Relaxed crystal structures

SrSO4 (F-43m), relaxed in r2SCAN:
{"group": "F-43m", "cell": {"a": 7.135}, "sites": [["Sr", "4a", 0, 0, 0], ["S", "4b", 0.5, 0.5, 0.5], ["O", "16e", 0.6194, 0.6194, 0.6194]]}

SrCO3 (Pnma), relaxed in r2SCAN:
{"group": "Pnma", "cell": {"a": 5.992, "b": 5.115, "c": 8.43}, "sites": [["Sr", "4c", 0.7566, 0.25, 0.4163], ["C", "4c", 0.9132, 0.25, 0.7585], ["O", "4c", 0.9038, 0.25, 0.9108], ["O", "8d", 0.9127, 0.4679, 0.6817]]}

SrCO3 (P213), relaxed in r2SCAN:
{"group": "P2_13", "cell": {"a": 6.599}, "sites": [["Sr", "4a", 0.0337, 0.0337, 0.0337], ["C", "4a", 0.4834, 0.4834, 0.4834], ["O", "12b", 0.3324, 0.5993, 0.5259]]}

SrSeO3 (P213), relaxed in r2SCAN:
{"group": "P2_13", "cell": {"a": 6.952}, "sites": [["Sr", "4a", 0.0733, 0.0733, 0.0733], ["Se", "4a", 0.4019, 0.4019, 0.4019], ["O", "12b", 0.2923, 0.5986, 0.5004]]}

SrTeO3 (P213), relaxed in r2SCAN:
{"group": "P2_13", "cell": {"a": 7.107}, "sites": [["Sr", "4a", 0.0836, 0.0836, 0.0836], ["Te", "4a", 0.3878, 0.3878, 0.3878], ["O", "12b", 0.2779, 0.603, 0.4962]]}

SrHfO3 (Im-3), relaxed in r2SCAN:
{"group": "Im-3", "cell": {"a": 8.195}, "sites": [["Sr", "2a", 0, 0, 0], ["Sr", "6b", 0, 0.5, 0.5], ["Hf", "8c", 0.25, 0.25, 0.25], ["O", "24g", 0, 0.2765, 0.2198]]}

Sr2ZrGeO6 (Fm-3m), relaxed in r2SCAN:
{"group": "Fm-3m", "cell": {"a": 7.925}, "sites": [["Sr", "8c", 0.25, 0.25, 0.25], ["Zr", "4a", 0, 0, 0], ["Ge", "4b", 0.5, 0.5, 0.5], ["O", "24e", 0.2611, 0, 0]]}

Sr2ZrGeO6 (P4/mbm), relaxed in r2SCAN:
{"group": "P4/mbm", "cell": {"a": 5.618, "c": 7.898}, "sites": [["Sr", "4f", 0, 0.5, 0.271], ["Zr", "2a", 0, 0, 0], ["Ge", "2b", 0, 0, 0.5], ["O", "4e", 0, 0, 0.2673], ["O", "4g", 0.1846, 0.6846, 0], ["O", "4h", 0.2562, 0.7562, 0.5]]}

Sr2ZrGeO6 (R32), relaxed in r2SCAN:
{"group": "R32", "cell": {"a": 5.61, "c": 27.547}, "sites": [["Sr", "3a", 0, 0, 0], ["Sr", "3b", 0, 0, 0.5], ["Sr", "6c", 0, 0, 0.244], ["Zr", "6c", 0, 0, 0.3777], ["Ge", "6c", 0, 0, 0.1263], ["O", "9d", 0.5496, 0, 0], ["O", "9e", 0.5348, 0, 0.5], ["O", "18f", 0.4747, 0.0168, 0.2456]]}
